Relaxed point defects in MgSiO3 (R-3)

Each is one defect in a periodic cell, named by the atoms that it adds and removes. Nearby atoms may have rearranged, and its site needn't be the most stable one. Unless it was free, the lattice is the bulk crystal's, which may come from another functional.

One interstitial Ni atom (Mg14NiO42Si14), relaxed in r2SCAN with the lattice free:
71
Lattice="4.7532 5.4976 4.6357 7.0798 -1.3841 -4.5721 -2.3951 6.8674 -4.6109" pbc="T T T"
Mg 4.679 5.505 -7.234
Mg 4.722 2.748 -6.528
Mg 7.088 6.835 -6.501
O 6.471 2.695 -5.562
O 6.15 5.327 -5.554
O 6.203 8.392 -5.646
O 4.14 6.792 -5.523
O 3.907 4.231 -5.445
O 1.486 5.363 -5.313
Si 7.083 4.103 -4.679
Si 4.695 8.213 -4.691
Si 7.076 9.542 -4.617
Si 7.054 1.362 -4.468
Si 2.364 4.07 -4.541
Si -0.032 5.467 -4.419
Si 4.733 5.472 -4.407
O 7.796 10.948 -3.858
O 5.518 9.396 -3.676
O 7.968 0.13 -3.567
O 5.536 1.142 -3.589
O 7.658 2.765 -3.572
O -1.576 5.283 -3.596
O 7.939 5.275 -3.566
O 7.979 8.341 -3.643
O 3.242 8.369 -3.584
O 2.92 2.732 -3.529
O 0.886 4.232 -3.462
O 5.676 4.268 -3.526
O 3.24 5.242 -3.459
O 0.523 6.91 -3.538
O 5.314 6.906 -3.536
Mg 4.706 2.776 -2.672
Mg 2.345 6.835 -2.642
Mg 7.107 6.834 -2.649
Ni 6.98 10.45 -2.293
Mg 7.059 4.093 -1.911
Mg 4.728 8.235 -1.903
Mg 4.806 0.225 -1.803
Mg 2.331 4.096 -1.846
O 8.851 4.039 -1.077
O 1.443 10.747 -1.107
O 1.787 -0.075 -0.981
O 3.822 1.607 -0.967
O 6.127 2.534 -1.015
O 1.41 2.571 -0.985
O 4.13 4.064 -0.974
O 1.517 5.679 -0.989
O 6.23 5.686 -1.002
O 10.962 5.706 -1.007
O 3.81 6.711 -0.978
O 8.527 6.724 -1.025
O 1.794 8.163 -1.012
O 3.919 9.803 -0.956
O 6.488 8.201 -0.904
Si 2.324 1.355 -0.079
Si 4.725 5.482 -0.096
Si 9.438 5.472 -0.146
Si 2.367 9.582 -0.126
Si 4.708 2.738 0.145
Si 7.084 6.85 0.123
Si 2.373 6.858 0.127
O 8.013 5.633 0.933
O 3.19 2.534 1.035
O 5.32 4.143 1.014
O 3.296 5.635 1.016
O 5.584 6.626 1.043
O 2.955 8.279 1.012
Mg 2.354 4.113 1.88
Mg 7.084 4.178 1.903
Mg 4.721 8.185 1.971
Mg 4.738 5.476 2.71
